Relaxed crystal structures

CF4 (C2/c), relaxed in r2SCAN+rVV10:
{"group": "C2/c", "cell": {"a": 8.209, "b": 4.11, "c": 8.201, "beta": 121.18}, "sites": [["C", "4e", 0, -0.059, 0.25], ["F", "8f", 0.0379, 0.2454, 0.8975], ["F", "8f", 0.1494, 0.127, 0.2952]]}

SiClF3 (Cmc21), relaxed in r2SCAN+rVV10:
{"group": "Cmc2_1", "cell": {"a": 7.145, "b": 10.057, "c": 4.752}, "sites": [["Si", "4a", 0, 0.1794, 0], ["Cl", "4a", 0, 0.3697, 0.1132], ["F", "4a", 0, 0.1655, 0.6704], ["F", "8b", 0.1777, 0.1063, 0.1168]]}

SiClF3 (P21), relaxed in r2SCAN+rVV10:
{"group": "P2_1", "cell": {"a": 6.601, "b": 4.638, "c": 5.921, "beta": 108.61}, "sites": [["Si", "2a", 0.823, 0, 0.1786], ["Cl", "2a", 0.6021, 0.1121, 0.3259], ["F", "2a", 0.835, 0.6629, 0.1609], ["F", "2a", 0.0498, 0.1139, 0.3292], ["F", "2a", 0.7678, 0.1237, 0.9196]]}

SF6 (C2/m), relaxed in r2SCAN+rVV10:
{"group": "C2/m", "cell": {"a": 13.414, "b": 7.969, "c": 4.635, "beta": 95.73}, "sites": [["S", "2a", 0, 0, 0], ["S", "4i", 0.3319, 0, 0.4193], ["F", "4i", 0.0706, 0, 0.2922], ["F", "4i", 0.2529, 0, 0.6486], ["F", "4i", 0.4109, 0, 0.19], ["F", "8j", 0.0668, 0.1396, 0.8758], ["F", "8j", 0.1063, 0.3603, 0.4019], ["F", "8j", 0.23, 0.3603, 0.7597]]}

SbF3 (Ama2), relaxed in r2SCAN+rVV10:
{"group": "Ama2", "cell": {"a": 7.215, "b": 7.299, "c": 4.701}, "sites": [["Sb", "4b", 0.25, 0.2064, 0], ["F", "4b", 0.25, 0.463, 0.1398], ["F", "8c", 0.0718, 0.2956, 0.7128]]}
